Relaxed structures: In0.5Ga0.5As/InAs0.8125P0.1875 on InP(001)

Each layer is strained to the substrate's lattice, and an alloy is one quasirandom cell.

A superlattice of the two layers (As44Ga12In36P4), relaxed in r2SCAN:
96
Lattice="8.3226 0 0 0 8.3226 0 0 0 36.2245" pbc="T T T"
Ga 4.172 4.225 0.643
Ga 8.3 4.187 0.662
Ga 4.178 8.252 0.669
In 8.3 8.307 0.718
As 2.082 4.174 1.972
As 6.228 4.249 2.05
As 2.2 8.315 2.1
As 6.116 8.223 2.178
In 2.136 2.126 3.596
In 6.193 2.116 3.598
In 2.112 6.201 3.615
Ga 6.196 6.195 3.568
As 8.199 6.237 4.986
As 0.004 2.074 5.095
As 4.275 6.133 5.109
As 4.165 2.189 5.239
Ga 4.206 4.202 6.627
In 8.285 4.192 6.611
In 4.2 8.284 6.629
In 8.276 8.281 6.618
As 2.187 4.268 8.023
As 6.141 4.163 8.141
As 2.076 8.212 8.143
As 6.24 0.005 8.261
In 2.118 2.117 9.54
Ga 2.121 6.2 9.531
Ga 6.211 6.208 9.545
Ga 6.203 2.122 9.561
As 0.004 6.13 10.837
As 8.218 2.197 10.946
As 4.167 6.236 10.958
As 4.266 2.081 11.067
In 8.291 8.289 12.329
Ga 4.195 4.194 12.377
Ga 8.285 4.204 12.354
Ga 4.205 8.284 12.378
As 2.173 0.004 13.737
As 2.073 4.164 13.662
As 6.246 4.27 13.788
As 6.162 8.216 13.862
In 2.095 2.105 15.277
In 6.233 2.101 15.288
In 2.095 6.224 15.272
Ga 6.225 6.224 15.299
As 8.23 6.242 16.728
As 0.006 2.08 16.84
As 4.253 6.219 16.764
As 4.161 2.102 16.858
In 4.18 4.187 18.404
In 8.304 4.197 18.366
In 4.18 8.298 18.359
In 8.304 8.286 18.368
As 2.072 4.196 19.937
As 2.085 8.285 19.921
As 6.251 4.178 19.977
As 6.238 8.305 19.961
In 2.071 2.076 21.464
In 6.25 2.076 21.511
In 2.114 6.245 21.555
In 6.209 6.246 21.566
As 4.148 2.08 23.049
As 0.012 2.079 23.078
As 0.003 6.244 23.097
P 4.158 6.242 23.071
In 4.158 4.197 24.586
In 4.158 8.287 24.585
In 0.003 0.005 24.663
In 0.003 4.157 24.662
As 2.107 4.165 26.201
As 6.215 4.164 26.197
As 2.107 8.319 26.197
As 6.216 8.32 26.193
In 2.127 2.078 27.768
In 6.196 2.078 27.768
In 2.122 6.245 27.775
In 6.201 6.245 27.775
As 0.001 2.079 29.301
P 4.161 2.07 29.288
As 0.002 6.245 29.302
P 4.16 6.253 29.292
In 4.157 4.159 30.743
In 4.156 0.003 30.784
In 0.006 4.166 30.875
In 0.005 8.319 30.882
As 2.112 0.003 32.42
As 2.131 4.16 32.385
As 6.193 4.171 32.366
As 6.21 8.315 32.402
In 6.206 2.098 33.937
In 2.117 2.097 33.983
In 2.156 6.227 33.975
In 6.167 6.227 33.969
As 8.319 6.16 35.447
As 8.3 2.171 35.492
As 4.185 2.073 35.593
P 4.164 6.245 35.553
